Relaxed structures: Cmcm InBr(010) on P3221 SiO2(10-11)

5 cells of InBr(010) on 3 of SiO2(10-11), with [20-1] along [1-10-1]; the film is strained by +2.0% and −3.9% in the plane and +1.2% along its normal. The learned potential PET-MAD placed the film on the substrate, for up to three pairs of terminations. DFT then relaxed up to 6 Å on each side of the interface, with the rest of the substrate held and the rest of the film rigid, and the same atoms of each slab alone.

The interface (40 Br, 40 In, 108 O and 54 Si atoms), relaxed in r2SCAN+rVV10:
242
Lattice="-7.311 -6.8404 0 7.311 -6.8404 0 0 0 57.6" pbc="T T F"
O -4.094 -6.699 7.089
O 0.78 -6.699 7.089
O 5.654 -6.699 7.089
O -1.694 -8.196 7.236
O 3.18 -8.196 7.236
O 0.743 -1.355 7.236
Si -2.732 -6.988 7.699
Si 2.142 -6.988 7.699
Si 7.016 -6.988 7.699
O -3.172 -10.365 7.821
O 1.702 -10.365 7.821
O -0.735 -3.524 7.821
Si -1.994 -9.377 8.279
Si 2.88 -9.377 8.279
Si 0.443 -2.537 8.279
O 0.51 -12.634 8.433
O -1.927 -5.794 8.433
O 2.947 -5.794 8.433
Si 0.67 -11.102 8.827
O -0.741 -10.239 8.843
Si -1.767 -4.262 8.827
Si 3.107 -4.262 8.827
O -3.178 -3.399 8.843
O 1.696 -3.399 8.843
O -2.891 -8.199 9.278
O 1.983 -8.199 9.278
O -0.454 -1.358 9.278
O 1.455 -11.072 10.276
O -0.982 -4.232 10.276
O 3.892 -4.232 10.276
O -3.898 -6.143 10.647
O 0.976 -6.143 10.647
O 5.85 -6.143 10.647
Si -3.702 -7.757 10.668
Si 1.172 -7.757 10.668
Si 6.046 -7.757 10.668
O -5.158 -8.42 10.869
O -0.284 -8.42 10.869
O 4.59 -8.42 10.869
Si -4.792 -4.936 11.286
Si 0.082 -4.936 11.286
Si 4.956 -4.936 11.286
O -2.744 -8.309 11.844
O 2.13 -8.309 11.844
O -0.307 -1.468 11.844
O -1.33 -10.636 11.865
O -3.767 -3.795 11.865
O 1.107 -3.795 11.865
Si -1.305 -9.024 11.992
Si 3.569 -9.024 11.992
Si 1.132 -2.183 11.992
O -5.636 -5.576 12.502
O -0.762 -5.576 12.502
O 4.112 -5.576 12.502
O -0.762 -8.64 13.46
O 4.112 -8.64 13.46
O 1.675 -1.8 13.46
Si 1.132 -12.033 13.97
Si -1.305 -5.192 13.97
Si 3.569 -5.192 13.97
O 1.107 -10.421 14.096
O -1.33 -3.581 14.096
O 3.544 -3.581 14.096
O -0.345 -12.648 14.165
O -2.782 -5.807 14.165
O 2.092 -5.807 14.165
Si -4.701 -9.226 14.641
Si 0.173 -9.226 14.641
Si -2.264 -2.385 14.641
O -5.219 -5.804 15.118
O -0.345 -5.804 15.118
O 4.529 -5.804 15.118
O -3.767 -8.031 15.186
O 1.107 -8.031 15.186
O 5.981 -8.031 15.186
Si -3.742 -6.419 15.313
Si 1.132 -6.419 15.313
Si 6.006 -6.419 15.313
O -0.762 -9.812 15.823
O 4.112 -9.812 15.823
O 1.675 -2.971 15.823
O -0.762 -12.876 16.781
O -3.199 -6.035 16.781
O 1.675 -6.035 16.781
Si -1.305 -9.428 17.291
Si 3.569 -9.428 17.291
Si 1.132 -2.588 17.291
O -6.204 -7.816 17.418
O -1.33 -7.816 17.418
O 3.544 -7.816 17.418
O -2.782 -10.043 17.486
O 2.092 -10.043 17.486
O -0.345 -3.202 17.486
Si 0.173 -13.462 17.963
Si -2.264 -6.621 17.963
Si 2.61 -6.621 17.963
O -0.345 -10.04 18.44
O -2.782 -3.2 18.44
O 2.092 -3.2 18.44
O 1.107 -12.267 18.508
O -1.33 -5.426 18.508
O 3.544 -5.426 18.508
Si 1.132 -10.655 18.635
Si -1.305 -3.814 18.635
Si 3.569 -3.814 18.635
O -3.199 -7.207 19.145
O 1.675 -7.207 19.145
O 6.549 -7.207 19.145
O -3.199 -10.271 20.103
O 1.675 -10.271 20.103
O -0.762 -3.431 20.103
Si 1.139 -6.851 20.62
Si -3.722 -6.845 20.634
Si 6.029 -6.848 20.631
O -1.313 -12.07 20.727
O -0.326 -7.498 20.791
O -3.793 -5.234 20.76
O 1.083 -5.241 20.771
O -5.177 -7.478 20.923
O 4.562 -7.472 20.867
Si -2.256 -10.882 21.267
Si 2.59 -10.87 21.292
Si 0.158 -4.027 21.279
O 2.106 -7.46 21.758
O -2.736 -7.44 21.765
O -0.313 -0.603 21.782
O -1.333 -9.699 21.854
O 3.532 -9.694 21.86
O 1.104 -2.861 21.858
Si -1.273 -8.084 21.962
Si 3.575 -8.079 22
Si 1.14 -1.254 22.04
O 4.121 -4.672 22.428
O -0.875 -4.551 22.396
O 1.616 -11.438 22.463
O -0.701 -7.69 23.41
O 4.054 -7.719 23.49
O -5.726 -7.803 23.57
Si 1.076 -11.098 23.937
Si -1.442 -4.293 23.868
Si 3.516 -4.329 23.873
O -2.895 -5.013 23.952
O 2.039 -4.981 23.988
O -0.394 -11.733 24.146
O -3.843 -9.571 24.07
O 1.071 -9.508 24.189
O -1.559 -2.74 24.249
Si -4.785 -8.434 24.748
Si 0.074 -8.301 24.701
Si 4.859 -8.318 24.779
O -0.463 -5.048 24.903
Si -3.787 -5.596 25.146
O -5.263 -4.953 25.054
O 4.445 -4.968 25.053
O -3.803 -7.193 25.193
O 5.961 -7.155 25.16
O 1.1 -7.129 25.232
Si 5.935 -5.559 25.231
Si 1.063 -5.517 25.176
O -0.878 -8.817 25.849
O 3.938 -8.617 26.036
O 1.796 -2.127 26.066
In 2.094 -9.467 27.11
Br -2.892 -4.925 27.074
In 1.46 -3.991 27.15
Br -0.695 -11.899 27.302
In -1.785 -8.16 27.642
In -5.362 -7.467 28.143
In 4.397 -7.464 28.233
Br -0.37 -2.678 28.509
Br 0.901 -6.847 28.733
Br 3.37 -3.71 28.852
Br 3.53 -9.929 30.402
In -2.196 -6.248 30.409
Br 5.133 -6.112 31.176
Br -1.155 -8.958 31.32
Br -5.426 -7.604 31.324
In 1.683 -7.603 31.604
Br 0.249 -4.826 31.661
In 0.349 -11.682 31.948
In -1.27 -2.17 31.928
In 3.207 -3.445 31.963
In -1.835 -10.959 34.404
In 4.014 -8.223 34.404
In -0.372 -6.855 34.404
In -4.759 -5.487 34.404
In 1.09 -2.751 34.404
Br 1.082 -9.591 35.04
Br -3.304 -8.223 35.04
Br 6.931 -6.855 35.04
Br 2.544 -5.487 35.04
Br -1.842 -4.118 35.04
Br -1.842 -10.959 37.41
Br 4.006 -8.223 37.41
Br -0.38 -6.855 37.41
Br -4.767 -5.487 37.41
Br 1.082 -2.751 37.41
In 1.091 -9.584 38.048
In -3.296 -8.216 38.048
In 6.939 -6.848 38.048
In 2.553 -5.48 38.048
In -1.834 -4.112 38.048
In 3.283 -10.275 40.582
In -1.104 -8.907 40.582
In -5.49 -7.539 40.582
In 4.745 -6.171 40.582
In 0.359 -4.803 40.582
Br 0.351 -11.643 41.219
Br 1.813 -7.539 41.219
Br -2.573 -6.171 41.219
Br 3.276 -3.434 41.219
Br -1.111 -2.066 41.219
Br 3.275 -10.275 43.589
Br -1.111 -8.907 43.589
Br -5.498 -7.539 43.589
Br 4.737 -6.171 43.589
Br 0.351 -4.803 43.589
In 0.359 -11.636 44.227
In 1.822 -7.532 44.227
In -2.565 -6.164 44.227
In 3.284 -3.428 44.227
In -1.103 -2.06 44.227
In -1.832 -10.962 46.798
In 4.016 -8.226 46.798
In -0.37 -6.858 46.798
In -4.757 -5.49 46.798
In 1.092 -2.754 46.798
Br 1.07 -9.588 47.437
Br -3.317 -8.22 47.437
Br 6.919 -6.852 47.437
Br 2.532 -5.484 47.437
Br -1.855 -4.116 47.437
Br -1.851 -10.968 49.796
Br 3.998 -8.232 49.796
Br -0.389 -6.863 49.796
Br -4.775 -5.495 49.796
Br 1.073 -2.759 49.796
In 1.081 -9.6 50.451
In -3.306 -8.232 50.451
In 6.929 -6.863 50.451
In 2.543 -5.495 50.451
In -1.844 -4.127 50.451

The strained slab of Cmcm InBr(010) alone (40 Br and 40 In atoms), relaxed in r2SCAN+rVV10:
80
Lattice="-7.311 -6.8404 0 7.311 -6.8404 0 0 0 35.84" pbc="T T F"
In 3.164 -10.322 6.792
In -1.225 -8.954 6.791
In -5.61 -7.586 6.795
In 4.629 -6.218 6.79
In 0.241 -4.853 6.792
Br 0.229 -11.682 7.443
Br 1.692 -7.577 7.44
Br -2.693 -6.208 7.439
Br 3.155 -3.472 7.441
Br -1.232 -2.106 7.44
Br 3.153 -10.312 9.802
Br -1.232 -8.947 9.799
Br -5.62 -7.575 9.805
Br 4.617 -6.208 9.799
Br 0.231 -4.841 9.801
In 0.238 -11.678 10.44
In 1.701 -7.574 10.438
In -2.686 -6.208 10.437
In 3.163 -3.471 10.439
In -1.224 -2.103 10.438
In -1.949 -10.998 13.002
In 3.9 -8.262 13.002
In -0.487 -6.894 13.002
In -4.873 -5.526 13.002
In 0.976 -2.789 13.002
Br 0.968 -9.63 13.64
Br -3.419 -8.261 13.64
Br 6.817 -6.893 13.64
Br 2.43 -5.525 13.64
Br -1.957 -4.157 13.64
Br -1.957 -10.998 16.009
Br 3.892 -8.262 16.009
Br -0.495 -6.894 16.009
Br -4.881 -5.526 16.009
Br 0.968 -2.79 16.009
In 0.976 -9.623 16.647
In -3.41 -8.255 16.647
In 6.825 -6.887 16.647
In 2.438 -5.519 16.647
In -1.948 -4.151 16.647
In 3.169 -10.314 19.181
In -1.218 -8.946 19.181
In -5.604 -7.578 19.181
In 4.631 -6.21 19.181
In 0.244 -4.842 19.181
Br 0.237 -11.682 19.818
Br 1.699 -7.577 19.818
Br -2.688 -6.209 19.818
Br 3.161 -3.473 19.818
Br -1.225 -2.105 19.818
Br 3.161 -10.314 22.188
Br -1.226 -8.946 22.188
Br -5.612 -7.578 22.188
Br 4.623 -6.21 22.188
Br 0.237 -4.842 22.188
In 0.245 -11.675 22.826
In 1.707 -7.571 22.826
In -2.679 -6.203 22.826
In 3.17 -3.467 22.826
In -1.217 -2.099 22.826
In -1.947 -11.001 25.397
In 3.902 -8.265 25.397
In -0.484 -6.897 25.397
In -4.871 -5.529 25.397
In 0.978 -2.792 25.397
Br 0.956 -9.627 26.036
Br -3.431 -8.259 26.036
Br 6.805 -6.891 26.036
Br 2.418 -5.523 26.036
Br -1.969 -4.155 26.036
Br -1.965 -11.006 28.395
Br 3.884 -8.27 28.395
Br -0.503 -6.902 28.395
Br -4.89 -5.534 28.395
Br 0.959 -2.798 28.395
In 0.966 -9.638 29.05
In -3.42 -8.27 29.05
In 6.815 -6.902 29.05
In 2.429 -5.534 29.05
In -1.958 -4.166 29.05

The interface (40 Br, 40 In, 108 O and 54 Si atoms), relaxed in r2SCAN+rVV10:
242
Lattice="-7.311 -6.8404 0 7.311 -6.8404 0 0 0 60.48" pbc="T T F"
O -0.618 -11.086 7.928
O -3.055 -4.245 7.928
O 1.819 -4.245 7.928
Si -1.241 -10.576 9.221
Si -3.678 -3.736 9.221
Si 1.196 -3.736 9.221
O -1.223 -8.845 9.42
O 3.651 -8.845 9.42
O 1.214 -2.004 9.42
O -2.802 -10.886 9.608
O 2.072 -10.886 9.608
O -0.365 -4.046 9.608
Si -1.845 -7.809 10.383
Si 3.029 -7.809 10.383
Si 0.592 -0.969 10.383
O -6.16 -6.359 10.479
O -1.286 -6.359 10.479
O 3.588 -6.359 10.479
O -0.416 -11.012 10.617
O -2.853 -4.172 10.617
O 2.021 -4.172 10.617
Si 1.095 -11.535 10.67
Si -1.342 -4.695 10.67
Si 3.532 -4.695 10.67
O -3.141 -8.167 11.225
O 1.733 -8.167 11.225
O -0.704 -1.326 11.225
O 1.631 -11.27 12.177
O -0.806 -4.429 12.177
O 4.068 -4.429 12.177
Si -3.751 -7.775 12.699
Si 1.123 -7.775 12.699
Si 5.997 -7.775 12.699
O -5.261 -8.377 12.795
O -0.387 -8.377 12.795
O 4.487 -8.377 12.795
O -3.767 -6.181 12.803
O 1.107 -6.181 12.803
O 5.981 -6.181 12.803
Si -4.716 -4.979 13.329
Si 0.158 -4.979 13.329
Si 5.032 -4.979 13.329
O -2.799 -8.429 13.815
O 2.075 -8.429 13.815
O -0.362 -1.588 13.815
O -1.33 -10.636 13.874
O -3.767 -3.795 13.874
O 1.107 -3.795 13.874
Si -1.305 -9.024 14.001
Si 3.569 -9.024 14.001
Si 1.132 -2.183 14.001
O -5.636 -5.576 14.511
O -0.762 -5.576 14.511
O 4.112 -5.576 14.511
O -0.762 -8.64 15.469
O 4.112 -8.64 15.469
O 1.675 -1.8 15.469
Si 1.132 -12.033 15.979
Si -1.305 -5.192 15.979
Si 3.569 -5.192 15.979
O 1.107 -10.421 16.105
O -1.33 -3.581 16.105
O 3.544 -3.581 16.105
O -0.345 -12.648 16.174
O -2.782 -5.807 16.174
O 2.092 -5.807 16.174
Si -4.701 -9.226 16.65
Si 0.173 -9.226 16.65
Si -2.264 -2.385 16.65
O -5.219 -5.804 17.127
O -0.345 -5.804 17.127
O 4.529 -5.804 17.127
O -3.767 -8.031 17.195
O 1.107 -8.031 17.195
O 5.981 -8.031 17.195
Si -3.742 -6.419 17.322
Si 1.132 -6.419 17.322
Si 6.006 -6.419 17.322
O -0.762 -9.812 17.832
O 4.112 -9.812 17.832
O 1.675 -2.971 17.832
O -0.762 -12.876 18.79
O -3.199 -6.035 18.79
O 1.675 -6.035 18.79
Si -1.305 -9.428 19.3
Si 3.569 -9.428 19.3
Si 1.132 -2.588 19.3
O -6.204 -7.816 19.427
O -1.33 -7.816 19.427
O 3.544 -7.816 19.427
O -2.782 -10.043 19.495
O 2.092 -10.043 19.495
O -0.345 -3.202 19.495
Si 0.173 -13.462 19.972
Si -2.264 -6.621 19.972
Si 2.61 -6.621 19.972
O -0.345 -10.04 20.449
O -2.782 -3.2 20.449
O 2.092 -3.2 20.449
O 1.107 -12.267 20.517
O -1.33 -5.426 20.517
O 3.544 -5.426 20.517
Si 1.132 -10.655 20.644
Si -1.305 -3.814 20.644
Si 3.569 -3.814 20.644
O -3.199 -7.207 21.154
O 1.675 -7.207 21.154
O 6.549 -7.207 21.154
O -3.199 -10.271 22.112
O 1.675 -10.271 22.112
O -0.762 -3.431 22.112
O -0.387 -7.445 22.643
Si -3.747 -6.799 22.617
Si 1.075 -6.808 22.592
Si 6 -6.809 22.632
O -1.303 -12.037 22.705
O -3.725 -5.186 22.691
O 1.145 -5.221 22.773
O -5.231 -7.369 22.851
O 4.461 -7.325 22.924
Si 2.623 -10.878 23.27
Si -2.232 -10.845 23.274
Si 0.202 -3.985 23.286
O -1.288 -9.631 23.769
O 3.538 -9.638 23.757
O -2.775 -7.411 23.758
O 1.153 -2.79 23.768
O -0.368 -0.621 23.764
Si -1.307 -8.03 23.855
O 1.92 -7.495 23.997
Si 1.134 -1.188 23.997
Si 3.59 -8.073 24.058
O 1.669 -11.472 24.409
O -0.76 -4.576 24.409
O 4.148 -4.561 24.446
O -0.521 -7.558 25.192
O -5.653 -7.693 25.476
Si 0.987 -7.848 25.65
O 3.947 -7.792 25.578
Si 1.111 -11.037 25.874
O 1.265 -9.385 25.885
O -2.839 -4.941 25.873
Si -1.371 -4.274 25.88
Si 3.626 -4.11 25.914
O -0.393 -11.567 26.011
O -3.629 -9.326 26.041
O 2.071 -4.564 25.971
O -1.412 -2.659 26.089
Si -4.676 -8.232 26.686
Si 5.007 -8.297 26.785
O 1.426 -6.884 26.83
O -0.36 -4.958 26.932
O 2.089 -11.599 26.998
O 5.973 -7.023 27.008
O 4.516 -4.837 27.023
O -3.822 -6.971 27.23
Si -3.715 -5.34 27.218
Si 1.214 -5.263 27.179
Si -1.266 -12.232 27.275
O -3.01 -4.679 28.464
O -0.617 -11.828 28.625
O 1.68 -4.704 28.589
In 1.552 -2.566 28.74
In 4.122 -9.429 28.993
Br -0.683 -2.726 30.065
Br 3.921 -6.845 30.291
In -1.888 -6.56 30.265
In -0.406 -12.395 30.689
Br -4.681 -8.097 30.68
Br 2.637 -10.297 30.876
Br -1.044 -9.423 31.076
In 1.374 -5.955 31.18
Br 2.944 -4.05 33.027
Br -2.505 -6.232 33.185
Br -1.073 -2.224 33.565
Br 1.67 -7.761 33.659
Br 0.504 -11.846 33.946
In -1.263 -9.219 33.877
In -5.592 -7.884 33.907
In 3.22 -10.42 34.057
In 4.595 -6.388 34.081
In 0.108 -4.949 34.319
In 0.948 -9.752 36.653
In -3.439 -8.384 36.653
In 6.797 -7.016 36.653
In 2.41 -5.648 36.653
In -1.977 -4.28 36.653
Br -1.984 -11.12 37.29
Br 3.865 -8.384 37.29
Br -0.522 -7.016 37.29
Br -4.909 -5.647 37.29
Br 0.94 -2.911 37.29
Br 0.94 -9.752 39.659
Br -3.447 -8.384 39.659
Br 6.789 -7.016 39.659
Br 2.402 -5.648 39.659
Br -1.985 -4.28 39.659
In -1.976 -11.113 40.297
In 3.873 -8.377 40.297
In -0.514 -7.009 40.297
In -4.9 -5.641 40.297
In 0.948 -2.905 40.297
In 0.217 -11.804 42.831
In 1.679 -7.7 42.831
In -2.708 -6.332 42.831
In 3.141 -3.596 42.831
In -1.246 -2.228 42.831
Br 3.133 -10.436 43.468
Br -1.253 -9.068 43.468
Br -5.64 -7.7 43.468
Br 4.596 -6.332 43.468
Br 0.209 -4.963 43.468
Br 0.209 -11.805 45.838
Br 1.671 -7.7 45.838
Br -2.716 -6.332 45.838
Br 3.133 -3.596 45.838
Br -1.254 -2.228 45.838
In 3.142 -10.429 46.476
In -1.245 -9.061 46.476
In -5.632 -7.693 46.476
In 4.604 -6.325 46.476
In 0.217 -4.957 46.476
In 0.95 -9.755 49.047
In -3.437 -8.387 49.047
In 6.799 -7.019 49.047
In 2.412 -5.651 49.047
In -1.975 -4.283 49.047
Br -1.997 -11.117 49.686
Br 3.852 -8.381 49.686
Br -0.534 -7.013 49.686
Br -4.921 -5.645 49.686
Br 0.928 -2.909 49.686
Br 0.931 -9.761 52.045
Br -3.455 -8.393 52.045
Br 6.78 -7.024 52.045
Br 2.393 -5.656 52.045
Br -1.993 -4.288 52.045
In -1.986 -11.129 52.7
In 3.863 -8.393 52.7
In -0.524 -7.024 52.7
In -4.91 -5.656 52.7
In 0.938 -2.92 52.7
